Relaxed structures: AlP/In0.125Ga0.875P on AlAs0.0625P0.9375(001)

Each layer is strained to the substrate's lattice, and an alloy is one quasirandom cell.

A superlattice of the two layers (Al24Ga20In4P48), relaxed in r2SCAN:
96
Lattice="7.7442 0 0 0 7.7442 0 0 0 32.8731" pbc="T T T"
Al 0.021 3.892 0.697
Al 3.854 3.89 0.742
Al 0.021 7.721 0.687
Al 3.854 7.72 0.702
P 5.813 7.739 2.034
P 1.926 3.894 2.094
P 5.821 3.874 2.051
P 1.933 7.719 2.076
Al 1.933 1.931 3.414
Al 5.813 1.931 3.403
Al 5.813 5.81 3.412
Al 1.933 5.81 3.456
P 3.876 1.934 4.767
P 7.742 1.933 4.772
P 3.884 5.808 4.784
P 7.734 5.809 4.79
Al 3.876 0.003 6.135
Al 7.741 0.003 6.136
Al 3.876 3.868 6.136
Al 7.741 3.868 6.137
P 1.934 0 7.488
P 5.81 0.001 7.493
P 1.935 3.871 7.493
P 5.809 3.87 7.498
Al 1.932 1.932 8.849
Al 5.811 1.932 8.85
Al 1.932 5.811 8.85
Al 5.811 5.811 8.851
P 3.873 1.925 10.196
P 7.742 1.933 10.214
P 3.872 5.819 10.201
P 7.743 5.812 10.219
Al 3.874 3.869 11.53
Al 3.874 0.004 11.574
Al 7.74 0.004 11.583
Al 7.739 3.869 11.572
P 1.939 0.012 12.935
P 1.958 3.862 12.892
P 5.783 3.869 12.91
P 5.803 0.005 12.952
Al 1.954 5.79 14.245
Al 1.956 1.957 14.29
Al 5.785 1.957 14.299
Al 5.784 5.79 14.285
P 0.003 2.038 15.597
P 0.018 5.713 15.554
P 3.866 1.936 15.696
P 3.845 5.808 15.652
Ga 0.023 3.898 17.03
Ga 3.851 3.894 17.04
In 0.024 7.73 17.026
Ga 3.845 7.723 17.044
P 5.812 3.968 18.345
P 1.936 3.876 18.441
P 5.715 7.645 18.427
P 2.024 0.002 18.525
Ga 1.955 1.955 19.844
In 5.799 1.955 19.825
Ga 1.951 5.793 19.839
Ga 5.792 5.788 19.828
P 3.873 5.794 21.208
P 7.742 5.807 21.186
P 0.092 1.936 21.269
P 3.787 1.945 21.29
Ga 0.017 3.889 22.581
Ga 3.858 3.888 22.582
Ga 0.016 7.726 22.583
Ga 3.857 7.725 22.586
P 5.808 -0.001 23.931
P 1.95 3.886 23.931
P 5.795 3.873 23.908
P 1.937 7.731 23.955
Ga 1.953 1.953 25.282
Ga 5.791 1.953 25.279
Ga 1.952 5.794 25.281
Ga 5.79 5.793 25.277
P 0 2.029 26.593
P 0.009 5.723 26.572
P 3.871 1.934 26.676
P 3.858 5.809 26.653
Ga 0.019 3.891 28.019
Ga 3.857 3.887 28.022
In 0.018 7.736 28.037
Ga 3.852 7.728 28.032
P 5.81 3.96 29.336
P 1.94 3.872 29.419
P 5.708 7.652 29.434
P 2.032 0.003 29.515
Ga 1.962 1.959 30.828
In 5.793 1.96 30.836
Ga 1.958 5.787 30.82
Ga 5.787 5.782 30.817
P 0.001 5.802 32.164
P 3.872 5.781 32.208
P 0.103 1.938 32.262
P 3.776 1.954 32.306
